Relaxed structures from a DFT study of the recoil ejection of F from the surface of initially bare Si(100), with buckled dimers (p(2×2)), then modified (added F: 5.1 per nm²)

They can include metastable forms, forms that only their symmetry keeps from distorting, and reference structures, such as a clean host or a free molecule. Many lattices were held, and may come from another functional. Learned potentials proposed many of the starting structures, and made any amorphous part.

A slab (6 F, 16 H and 56 Si atoms), relaxed in r2SCAN with the first 32 atoms held:
78
Lattice="10.8715 0 0 0 10.8715 0 0 0 24.4" pbc="T T F"
H 0.814 0.797 2.007
H 6.227 0.815 2
H 1.92 1.904 2.007
H 7.338 1.927 2
H 3.515 3.532 2.007
H 8.969 3.509 2
H 4.622 4.638 2.007
H 10.08 4.62 2
H 6.25 6.233 2.007
H 0.791 6.251 2
H 7.356 7.339 2.007
H 1.903 7.362 2
H 3.533 8.945 2
H 8.951 8.968 2.007
H 4.644 10.056 2
H 10.057 10.074 2.007
Si 0 0 2.928
Si 5.436 0 2.928
Si 2.718 2.718 2.928
Si 8.154 2.718 2.928
Si 0 5.436 2.928
Si 5.436 5.436 2.928
Si 2.718 8.154 2.928
Si 8.154 8.154 2.928
Si 4.077 1.359 4.287
Si 9.513 1.359 4.287
Si 1.359 4.077 4.287
Si 6.795 4.077 4.287
Si 4.077 6.795 4.287
Si 9.513 6.795 4.287
Si 1.359 9.513 4.287
Si 6.795 9.513 4.287
Si 8.147 0.007 5.647
Si 5.459 2.695 5.646
Si 10.845 2.753 5.64
Si 8.17 5.416 5.642
Si 2.701 5.453 5.647
Si 0.026 8.128 5.649
Si 5.4 8.181 5.64
Si 2.738 10.855 5.642
Si 1.363 1.38 6.908
Si 4.08 4.073 6.934
Si 6.773 6.79 6.908
Si 9.522 9.503 6.949
Si 6.805 1.349 7.065
Si 9.514 4.09 7.084
Si 1.365 6.789 7.082
Si 4.064 9.511 7.084
Si 0.045 -0.001 8.246
Si 8.154 8.109 8.246
Si 2.72 2.716 8.256
Si 5.438 5.433 8.256
Si 8.155 2.71 8.46
Si 10.866 5.452 8.491
Si 2.702 8.159 8.49
Si 5.444 10.87 8.46
Si 9.608 1.325 9.727
Si 4.024 1.409 9.725
Si 1.42 4.018 9.734
Si 6.746 4.13 9.725
Si 4.136 6.734 9.734
Si 6.829 9.417 9.727
Si 9.479 6.903 9.766
Si 1.251 9.547 9.766
Si 8.919 10.106 10.485
Si 2.237 0.466 10.928
Si 0.549 2.197 10.942
Si 4.941 3.213 10.923
Si 3.232 4.923 10.931
Si 7.688 5.918 10.928
Si 5.957 7.605 10.942
Si 10.471 8.555 11.165
F 2.645 0.099 12.445
F 5.341 2.813 12.432
F 2.843 5.311 12.446
F 8.054 5.509 12.445
F 0.14 2.58 12.454
F 5.575 8.014 12.453
